Relaxed structures: Im-3m Li(110) on Cmcm V2B3(111)

13 cells of Li(110) on 3 of V2B3(111), with [2-21] along [3-1-2]; the film is strained by +3.8% and +1.8% in the plane and −2.2% along its normal. The learned potential PET-MAD placed the film on the substrate, for up to three pairs of terminations. DFT then relaxed up to 6 Å on each side of the interface, with the rest of the substrate held and the rest of the film rigid, and the same atoms of each slab alone.

The interface (B90Li65V60), relaxed in r2SCAN+rVV10:
215
Lattice="-5.3116 9.2248 0 -7.3921 -9.2248 0 0 0 34.56" pbc="T T F"
B -7.042 -7.492 6.817
B -8.119 1.733 6.817
B -3.885 1.733 6.817
B -7.053 -5.854 7.02
B -8.13 3.371 7.02
B -3.896 3.371 7.02
V -10.319 2.532 7.058
V -6.085 2.532 7.058
V -1.85 2.532 7.058
B -9.237 0.675 7.516
B -5.003 0.675 7.516
B -0.768 0.675 7.516
B -9.177 -0.997 7.564
B -4.942 -0.997 7.564
B -6.019 8.228 7.564
V -11.363 -0.076 7.747
V -7.128 -0.076 7.747
V -2.894 -0.076 7.747
B -8.139 -4.963 8.005
B -9.216 4.262 8.005
B -4.982 4.262 8.005
V -6.027 -4.365 8.251
B -10.271 -2.04 8.336
B -6.036 -2.04 8.336
B -1.802 -2.04 8.336
V -7.104 4.86 8.251
V -2.869 4.86 8.251
V -8.155 -2.684 8.436
V -3.921 -2.683 8.436
V -4.998 6.541 8.436
B -10.205 1.451 8.894
B -5.971 1.451 8.894
B -1.736 1.451 8.894
V -7.026 -6.917 9.038
V -8.103 2.308 9.038
V -3.869 2.308 9.038
B -9.132 -6.044 9.092
B -4.897 -6.044 9.092
B -5.975 3.181 9.092
B -11.263 -1.24 9.621
B -7.028 -1.24 9.621
B -2.794 -1.24 9.621
V -9.149 -0.369 9.765
V -4.915 -0.369 9.765
V -0.68 -0.369 9.765
B -11.266 0.477 9.84
B -7.031 0.477 9.84
B -2.797 0.477 9.84
B -5.953 -5.244 10.236
B -7.03 3.981 10.236
B -2.796 3.981 10.236
V -8.066 -4.569 10.303
V -3.832 -4.569 10.303
V -4.909 4.656 10.303
V -10.186 -2.947 10.483
V -5.952 -2.947 10.483
V -7.029 6.278 10.483
B -8.072 -2.279 10.568
B -3.838 -2.279 10.568
B -4.915 6.946 10.568
B -6.985 -8.005 10.996
B -8.062 1.219 10.996
B -3.827 1.219 10.996
V -10.174 2.067 11.095
V -5.939 2.067 11.095
V -1.704 2.067 11.095
B -6.986 -6.292 11.188
B -8.063 2.933 11.188
B -3.828 2.933 11.188
B -9.1 -1.475 11.732
B -4.865 -1.475 11.732
B -5.942 7.75 11.732
V -11.217 -0.617 11.831
V -6.982 -0.617 11.831
V -2.748 -0.617 11.831
B -9.1 0.238 11.93
B -4.865 0.238 11.93
B -0.631 0.238 11.93
B -8.022 -5.483 12.336
B -9.1 3.744 12.332
B -4.865 3.742 12.332
V -5.9 -4.817 12.411
V -6.977 4.41 12.411
V -2.741 4.407 12.413
V -8.022 -3.197 12.58
V -3.786 -3.194 12.582
V -4.865 6.03 12.581
B -10.146 -2.529 12.661
B -5.912 -2.528 12.661
B -6.988 6.7 12.664
B -10.129 0.967 13.097
B -5.897 0.968 13.098
B -1.661 0.966 13.101
V -6.936 -7.405 13.199
V -8.017 1.821 13.198
V -3.784 1.821 13.201
B -10.132 2.687 13.291
B -5.899 2.687 13.292
B -1.663 2.684 13.297
B -11.176 -1.722 13.835
B -6.944 -1.723 13.836
B -2.706 -1.717 13.844
V -9.054 -0.861 13.938
V -4.819 -0.859 13.936
V -5.895 8.37 13.948
B -6.955 -0.004 14.05
B -11.184 -0.003 14.052
B -2.715 -0.001 14.061
B -5.87 -5.749 14.442
B -6.95 3.48 14.437
B -2.712 3.477 14.448
V -7.968 -5.066 14.512
V -9.047 4.171 14.501
V -4.811 4.171 14.501
V -10.1 -3.458 14.676
V -5.866 -3.456 14.674
V -6.941 5.774 14.678
B -8.006 -2.766 14.768
B -3.768 -2.759 14.768
B -4.846 6.465 14.767
V -10.059 1.593 15.23
V -5.84 1.593 15.238
V -1.599 1.591 15.237
B -6.866 -8.505 15.321
B -7.96 0.719 15.304
B -3.729 0.721 15.307
B -6.867 -6.802 15.516
B -7.958 2.433 15.496
B -3.733 2.433 15.495
V -11.135 -1.172 15.934
V -6.912 -1.17 15.937
B -4.79 -1.952 16.047
V -2.669 -1.156 15.962
B -9.023 -1.952 16.057
B -4.84 -0.26 16.129
B -5.858 7.278 16.066
B -9.059 -0.249 16.165
B -0.566 -0.245 16.194
B -9.055 3.289 16.536
B -4.833 3.306 16.521
B -7.971 -5.963 16.556
V -5.813 -5.253 16.566
V -2.651 3.938 16.585
V -6.902 3.977 16.559
V -7.944 -3.718 16.722
V -3.705 -3.705 16.722
V -4.777 5.513 16.716
B -10.089 -3.07 16.842
B -5.86 -3.058 16.835
B -6.927 6.167 16.843
Li -7.661 1.302 17.514
Li -4.105 1.362 17.49
Li -11.325 1.221 17.585
Li -1.518 1.164 17.904
Li -8.966 -1.377 18.184
Li -4.792 -1.336 18.163
Li -5.606 7.79 18.218
Li -7.885 -5.7 18.745
Li -9.263 3.482 18.719
Li -5.082 3.537 18.718
Li -10.212 -3.782 18.903
Li -6.129 -3.604 18.913
Li -7.215 5.619 18.922
Li -3.187 -0.237 20.469
Li -6.927 -1.158 20.612
Li -2.545 2.719 20.581
Li -7.377 -8.45 20.694
Li -9.1 1.09 20.692
Li -5.665 1.53 20.681
Li -10.667 -1.508 20.751
Li -5.916 -5.841 20.884
Li -4.288 -3.154 20.87
Li -8.289 -3.76 20.96
Li -7.562 3.777 20.979
Li -4.539 4.909 21.043
Li -6.41 7.079 21.093
Li -7.736 -6.255 23.219
Li -9.939 -4.126 23.219
Li -6.438 -3.416 23.219
Li -2.938 -2.707 23.219
Li -8.641 -1.287 23.219
Li -5.141 -0.578 23.219
Li -1.641 0.132 23.219
Li -10.844 0.841 23.219
Li -7.344 1.551 23.219
Li -3.844 2.261 23.219
Li -9.547 3.68 23.219
Li -6.047 4.389 23.219
Li -4.75 7.228 23.219
Li -7.28 -8.753 25.597
Li -5.982 -5.915 25.597
Li -8.185 -3.786 25.597
Li -4.685 -3.077 25.597
Li -10.388 -1.657 25.597
Li -6.888 -0.948 25.597
Li -3.388 -0.238 25.597
Li -9.091 1.181 25.597
Li -5.591 1.891 25.597
Li -2.091 2.6 25.597
Li -7.794 4.019 25.597
Li -4.293 4.729 25.597
Li -6.496 6.858 25.597
Li -7.737 -6.255 27.927
Li -9.94 -4.126 27.927
Li -6.44 -3.417 27.927
Li -2.939 -2.707 27.927
Li -8.643 -1.288 27.927
Li -5.142 -0.578 27.927
Li -1.642 0.132 27.927
Li -10.845 0.841 27.927
Li -7.345 1.551 27.927
Li -3.845 2.26 27.927
Li -9.548 3.68 27.927
Li -6.048 4.389 27.927
Li -4.751 7.228 27.927

The strained slab of Im-3m Li(110) alone (Li65), relaxed in r2SCAN+rVV10:
65
Lattice="-5.3116 9.2248 0 -7.3921 -9.2248 0 0 0 23.04" pbc="T T F"
Li -7.695 -6.223 6.822
Li -9.904 -4.101 6.814
Li -6.399 -3.392 6.819
Li -2.899 -2.679 6.815
Li -8.602 -1.265 6.815
Li -5.101 -0.552 6.817
Li -1.6 0.157 6.815
Li -10.802 0.875 6.812
Li -7.303 1.574 6.817
Li -3.802 2.285 6.823
Li -9.498 3.708 6.837
Li -6.006 4.415 6.818
Li -4.708 7.256 6.815
Li -8.148 -3.774 9.147
Li -10.345 -1.639 9.149
Li -6.846 -0.944 9.15
Li -3.339 -0.23 9.15
Li -6.447 6.86 9.147
Li -7.235 -8.729 9.15
Li -5.938 -5.901 9.155
Li -4.638 -3.062 9.152
Li -9.046 1.194 9.156
Li -5.55 1.892 9.154
Li -2.039 2.602 9.152
Li -7.747 4.035 9.15
Li -4.244 4.73 9.154
Li -7.695 -6.226 11.52
Li -9.898 -4.097 11.52
Li -6.398 -3.388 11.52
Li -2.898 -2.678 11.52
Li -8.601 -1.259 11.52
Li -5.101 -0.549 11.52
Li -1.601 0.161 11.52
Li -10.804 0.87 11.52
Li -7.304 1.58 11.52
Li -3.804 2.289 11.52
Li -9.507 3.709 11.52
Li -6.006 4.418 11.52
Li -4.709 7.257 11.52
Li -7.239 -8.725 13.898
Li -5.942 -5.886 13.898
Li -8.145 -3.758 13.898
Li -4.645 -3.048 13.898
Li -10.348 -1.629 13.898
Li -6.848 -0.919 13.898
Li -3.347 -0.21 13.898
Li -9.051 1.21 13.898
Li -5.55 1.919 13.898
Li -2.05 2.629 13.898
Li -7.753 4.048 13.898
Li -4.253 4.758 13.898
Li -6.456 6.887 13.898
Li -7.696 -6.226 16.227
Li -9.899 -4.097 16.227
Li -6.399 -3.388 16.227
Li -2.899 -2.678 16.227
Li -8.602 -1.259 16.227
Li -5.102 -0.549 16.227
Li -1.602 0.16 16.227
Li -10.805 0.87 16.227
Li -7.305 1.579 16.227
Li -3.805 2.289 16.227
Li -9.508 3.708 16.227
Li -6.008 4.418 16.227
Li -4.71 7.256 16.227

The interface (B90Li65V60), relaxed in r2SCAN+rVV10:
215
Lattice="-5.3116 9.2248 0 -7.3921 -9.2248 0 0 0 34.56" pbc="T T F"
B -9.161 -0.954 6.942
B -4.927 -0.954 6.942
B -6.004 8.271 6.942
B -9.152 0.688 7.113
B -4.917 0.688 7.113
B -0.683 0.688 7.113
V -11.352 -0.148 7.175
V -7.117 -0.147 7.175
V -2.883 -0.148 7.175
B -8.107 -4.913 7.528
B -9.184 4.312 7.528
B -4.95 4.312 7.528
V -6.041 -4.308 7.676
B -10.25 -2.032 7.704
B -6.015 -2.032 7.704
B -1.781 -2.032 7.704
V -7.118 4.916 7.676
V -2.884 4.916 7.676
V -8.135 -2.69 7.813
V -3.9 -2.69 7.813
V -4.977 6.535 7.813
B -10.259 1.502 8.088
B -6.024 1.502 8.088
B -1.79 1.502 8.088
B -9.173 -6.025 8.3
B -4.939 -6.025 8.3
B -6.016 3.2 8.3
V -7.066 -6.92 8.384
V -8.143 2.304 8.384
V -3.909 2.304 8.384
B -11.249 -1.232 9.013
B -7.014 -1.232 9.013
B -2.78 -1.232 9.013
V -9.144 -0.368 9.151
V -4.91 -0.368 9.151
V -0.675 -0.367 9.151
B -11.243 0.499 9.205
B -7.009 0.499 9.205
B -2.774 0.499 9.205
B -5.944 -5.264 9.594
B -7.021 3.96 9.594
B -2.786 3.96 9.594
V -8.073 -4.571 9.694
V -3.839 -4.571 9.694
V -4.916 4.654 9.694
V -10.184 -2.953 9.854
V -5.949 -2.953 9.854
B -8.068 -2.275 9.943
B -3.834 -2.275 9.943
V -7.027 6.272 9.854
B -4.911 6.95 9.943
B -6.994 -8 10.34
B -8.071 1.225 10.34
B -3.836 1.225 10.34
V -10.182 2.077 10.438
V -5.947 2.077 10.438
V -1.713 2.077 10.438
B -6.996 -6.292 10.532
B -8.073 2.933 10.532
B -3.838 2.933 10.532
B -9.103 -1.472 11.107
B -4.868 -1.472 11.107
B -5.945 7.753 11.107
V -11.215 -0.609 11.212
V -6.981 -0.609 11.212
V -2.746 -0.609 11.212
B -9.101 0.242 11.303
B -4.867 0.242 11.303
B -0.632 0.242 11.303
B -8.023 -5.48 11.696
B -9.1 3.745 11.696
B -4.865 3.745 11.696
V -5.905 -4.822 11.772
V -6.982 4.403 11.772
V -2.748 4.403 11.772
V -8.022 -3.193 11.955
V -3.786 -3.193 11.958
B -10.146 -2.529 12.034
B -5.911 -2.528 12.034
V -4.865 6.03 11.957
B -6.987 6.695 12.038
B -10.144 0.98 12.44
B -5.91 0.98 12.441
B -1.675 0.978 12.442
V -6.955 -7.397 12.544
V -8.033 1.83 12.544
V -3.797 1.828 12.545
B -10.144 2.691 12.633
B -5.909 2.69 12.632
B -1.675 2.688 12.634
B -11.173 -1.722 13.205
B -6.939 -1.72 13.205
B -2.703 -1.722 13.208
V -9.052 -0.863 13.303
V -4.819 -0.865 13.306
V -5.891 8.36 13.306
B -11.178 -0.005 13.4
B -6.946 -0.004 13.4
B -2.709 -0.007 13.403
B -5.87 -5.733 13.804
B -6.946 3.494 13.803
B -2.711 3.486 13.806
V -7.986 -5.061 13.895
V -9.064 4.17 13.896
V -4.826 4.163 13.898
V -10.094 -3.435 14.043
V -5.86 -3.434 14.042
B -7.995 -2.752 14.138
B -3.757 -2.755 14.147
V -6.935 5.796 14.059
B -4.835 6.472 14.145
B -6.923 -8.503 14.546
B -8.005 0.729 14.543
B -3.766 0.722 14.549
V -10.101 1.581 14.615
V -5.864 1.581 14.614
V -1.628 1.572 14.622
B -7.999 2.454 14.75
B -6.92 -6.776 14.752
B -3.758 2.444 14.762
V -11.109 -1.103 15.335
V -6.89 -1.101 15.343
V -2.653 -1.103 15.336
B -8.998 -1.975 15.407
B -4.774 -1.976 15.401
B -5.83 7.244 15.435
B -9.012 -0.271 15.603
B -4.788 -0.272 15.596
B -0.527 -0.285 15.623
V -6.896 3.908 15.945
B -7.939 -5.969 16.038
V -5.824 -5.313 15.954
B -9.015 3.269 16.042
B -4.771 3.257 16.049
V -2.657 3.909 15.951
V -7.928 -3.711 16.084
V -3.685 -3.688 16.112
V -4.752 5.512 16.091
B -5.856 -3.057 16.21
B -10.079 -3.048 16.225
B -6.914 6.175 16.269
V -6.88 -7.867 16.603
B -10.122 0.491 16.643
B -5.904 0.514 16.619
V -3.718 1.323 16.62
V -7.966 1.367 16.601
B -1.643 0.475 16.655
B -10.089 2.162 16.811
B -5.852 2.171 16.816
B -1.618 2.153 16.824
Li -8.654 -1.284 17.623
Li -5.068 -1.314 17.563
Li -4.938 7.934 17.725
Li -2.49 -1.503 17.973
Li -7.828 -5.691 18.206
Li -4.496 3.447 18.224
Li -8.989 3.608 18.219
Li -6.053 -3.612 18.345
Li -10.082 -3.632 18.355
Li -6.625 5.319 18.371
Li -1.621 1.048 18.777
Li -10.401 1.09 18.757
Li -6.163 1.109 18.753
Li -4.216 -2.786 20.397
Li -3.703 0.183 20.416
Li -5.749 -5.618 20.603
Li -8.087 -3.56 20.595
Li -10.227 -1.268 20.628
Li -6.761 -0.98 20.562
Li -2.27 3.162 20.616
Li -7.131 -8.261 20.747
Li -8.527 1.476 20.672
Li -4.43 5.376 20.656
Li -6.427 7.514 20.673
Li -7.654 4.35 20.803
Li -5.406 2.553 20.919
Li -7.593 -5.863 23.048
Li -9.796 -3.735 23.048
Li -6.296 -3.025 23.048
Li -2.795 -2.315 23.048
Li -8.499 -0.896 23.048
Li -4.998 -0.187 23.048
Li -1.498 0.523 23.048
Li -10.702 1.233 23.048
Li -7.201 1.942 23.048
Li -3.701 2.652 23.048
Li -9.404 4.071 23.048
Li -5.904 4.781 23.048
Li -4.607 7.619 23.048
Li -7.137 -8.362 25.427
Li -5.84 -5.524 25.427
Li -8.043 -3.395 25.427
Li -4.542 -2.685 25.427
Li -10.246 -1.266 25.427
Li -6.745 -0.557 25.427
Li -3.245 0.153 25.427
Li -8.948 1.572 25.427
Li -5.448 2.282 25.427
Li -1.948 2.991 25.427
Li -7.651 4.411 25.427
Li -4.151 5.12 25.427
Li -6.354 7.249 25.427
Li -7.594 -5.864 27.756
Li -9.797 -3.735 27.756
Li -6.297 -3.025 27.756
Li -2.797 -2.316 27.756
Li -8.5 -0.896 27.756
Li -5 -0.187 27.756
Li -1.499 0.523 27.756
Li -10.703 1.232 27.756
Li -7.203 1.942 27.756
Li -3.702 2.652 27.756
Li -9.405 4.071 27.756
Li -5.905 4.78 27.756
Li -4.608 7.619 27.756

The interface (B90Li65V60), relaxed in r2SCAN+rVV10:
215
Lattice="-5.3116 9.2248 0 -7.3921 -9.2248 0 0 0 34.56" pbc="T T F"
B -8.086 -4.946 6.926
B -9.163 4.279 6.926
B -4.929 4.279 6.926
V -6.022 -4.309 7.084
V -7.099 4.916 7.084
V -2.864 4.916 7.084
B -10.22 -2.103 7.249
B -5.986 -2.103 7.249
B -1.751 -2.103 7.249
V -8.15 -2.759 7.26
V -3.915 -2.759 7.26
V -4.992 6.466 7.26
B -9.16 -6.088 7.636
B -4.926 -6.088 7.636
B -6.003 3.137 7.636
B -10.174 1.464 7.657
B -5.939 1.464 7.657
B -1.705 1.464 7.657
V -7.066 -6.858 7.848
V -8.143 2.367 7.848
V -3.908 2.367 7.848
B -11.292 -1.208 8.259
B -7.057 -1.208 8.259
B -2.823 -1.208 8.259
B -11.303 0.497 8.423
B -7.069 0.497 8.423
B -2.834 0.497 8.423
V -9.19 -0.363 8.532
V -4.955 -0.363 8.532
V -0.721 -0.363 8.532
B -5.937 -5.265 8.999
B -7.014 3.959 8.999
B -2.779 3.959 8.999
V -8.073 -4.566 9.1
V -3.838 -4.566 9.1
V -4.915 4.658 9.1
V -10.196 -2.959 9.281
V -5.961 -2.959 9.281
B -8.064 -2.253 9.341
B -3.829 -2.253 9.341
V -7.038 6.266 9.281
B -4.907 6.972 9.341
B -6.98 -8.012 9.721
B -8.057 1.213 9.721
B -3.822 1.213 9.721
B -6.991 -6.297 9.941
V -10.184 2.072 9.864
V -5.949 2.072 9.864
V -1.715 2.072 9.864
B -8.068 2.928 9.941
B -3.834 2.928 9.941
B -9.117 -1.466 10.484
B -4.883 -1.466 10.484
B -5.96 7.759 10.484
V -11.226 -0.61 10.586
V -6.992 -0.61 10.586
V -2.757 -0.61 10.586
B -9.112 0.244 10.674
B -4.877 0.244 10.674
B -0.643 0.244 10.674
B -8.026 -5.484 11.101
B -9.103 3.741 11.101
B -4.869 3.741 11.101
V -5.911 -4.816 11.178
V -6.988 4.408 11.178
V -2.754 4.408 11.178
V -8.031 -3.188 11.363
V -3.797 -3.188 11.363
B -10.146 -2.52 11.438
B -5.911 -2.52 11.438
V -4.874 6.037 11.363
B -6.988 6.705 11.438
B -10.14 0.976 11.835
B -5.905 0.976 11.835
B -1.671 0.976 11.835
V -6.946 -7.393 11.934
V -8.023 1.832 11.934
V -3.788 1.832 11.934
B -10.144 2.688 12.038
B -5.908 2.687 12.041
B -1.673 2.687 12.039
B -11.187 -1.709 12.584
B -6.953 -1.708 12.586
B -2.719 -1.708 12.585
V -9.074 -0.851 12.679
V -4.84 -0.848 12.681
V -5.918 8.374 12.68
B -11.191 0.001 12.773
B -6.955 0.002 12.773
B -2.723 0.002 12.774
B -5.865 -5.734 13.204
B -6.94 3.492 13.206
B -2.706 3.491 13.203
V -7.983 -5.064 13.29
V -9.061 4.162 13.286
V -4.826 4.161 13.291
V -10.107 -3.428 13.469
V -5.875 -3.427 13.469
B -7.993 -2.758 13.54
B -3.76 -2.757 13.536
V -6.952 5.796 13.465
B -4.835 6.465 13.534
B -6.913 -8.485 13.936
B -7.987 0.741 13.936
B -3.757 0.742 13.94
V -10.1 1.589 14.021
V -5.861 1.589 14.034
V -1.625 1.589 14.025
B -7.992 2.462 14.147
B -6.915 -6.765 14.153
B -3.756 2.463 14.151
B -9.044 -1.964 14.695
B -4.812 -1.96 14.689
B -5.887 7.259 14.685
V -11.147 -1.091 14.754
V -6.906 -1.086 14.758
V -2.679 -1.085 14.762
B -9.058 -0.244 14.873
B -4.821 -0.236 14.892
B -0.587 -0.244 14.877
V -5.79 -5.313 15.337
V -6.867 3.905 15.343
V -2.626 3.913 15.336
B -7.906 -5.955 15.445
B -8.988 3.269 15.428
V -7.935 -3.642 15.529
V -3.702 -3.644 15.52
B -4.743 3.274 15.452
V -4.771 5.581 15.519
B -10.048 -3.055 15.777
B -5.823 -3.058 15.762
B -6.889 6.161 15.755
V -6.866 -7.938 16.025
V -7.953 1.291 16.004
V -3.688 1.304 16.015
B -10.069 0.516 16.151
B -5.801 0.532 16.246
B -1.598 0.506 16.157
B -10.063 2.205 16.23
B -1.585 2.201 16.249
B -5.819 2.218 16.264
V -8.997 -1.301 16.745
V -4.761 -1.347 16.73
V -5.844 7.901 16.732
B -11.131 -2.164 16.77
B -6.896 -2.155 16.768
B -2.654 -2.175 16.754
B -11.161 -0.502 16.969
B -6.926 -0.491 16.981
B -2.695 -0.508 17.008
Li -8.851 3.593 17.636
Li -7.627 -5.734 17.666
Li -4.389 3.476 17.681
Li -6.516 5.425 17.841
Li -5.631 -3.752 17.857
Li -9.724 -3.713 17.909
Li -1.424 0.965 18.279
Li -10.107 1.098 18.267
Li -6.767 1.538 18.333
Li -4.397 0.544 18.524
Li -2.754 -1.759 18.886
Li -11.491 -1.587 18.883
Li -7.094 -1.577 18.9
Li -5.588 -5.583 20.42
Li -1.925 3.052 20.437
Li -6.89 -8.314 20.588
Li -7.863 -3.615 20.611
Li -4.642 -2.617 20.612
Li -9.521 -1.09 20.636
Li -7.515 4.592 20.563
Li -3.929 5.335 20.641
Li -8.558 1.762 20.726
Li -5.166 2.627 20.707
Li -6.123 7.389 20.815
Li -6.257 -0.149 20.941
Li -2.992 0.289 20.939
Li -7.308 -5.719 23.077
Li -9.511 -3.59 23.077
Li -6.011 -2.88 23.077
Li -2.51 -2.171 23.077
Li -11.714 -1.461 23.077
Li -8.213 -0.752 23.077
Li -4.713 -0.042 23.077
Li -1.213 0.668 23.077
Li -10.416 1.377 23.077
Li -6.916 2.087 23.077
Li -3.416 2.796 23.077
Li -9.119 4.216 23.077
Li -5.619 4.925 23.077
Li -6.852 -8.218 25.455
Li -9.055 -6.089 25.455
Li -5.554 -5.379 25.455
Li -7.757 -3.25 25.455
Li -4.257 -2.541 25.455
Li -9.96 -1.122 25.455
Li -6.46 -0.412 25.455
Li -2.96 0.298 25.455
Li -8.663 1.717 25.455
Li -5.163 2.426 25.455
Li -7.366 4.555 25.455
Li -3.866 5.265 25.455
Li -6.069 7.394 25.455
Li -7.309 -5.719 27.784
Li -9.512 -3.59 27.784
Li -6.012 -2.881 27.784
Li -2.511 -2.171 27.784
Li -11.715 -1.461 27.784
Li -8.215 -0.752 27.784
Li -4.714 -0.042 27.784
Li -1.214 0.667 27.784
Li -10.418 1.377 27.784
Li -6.917 2.087 27.784
Li -3.417 2.796 27.784
Li -9.12 4.215 27.784
Li -5.62 4.925 27.784
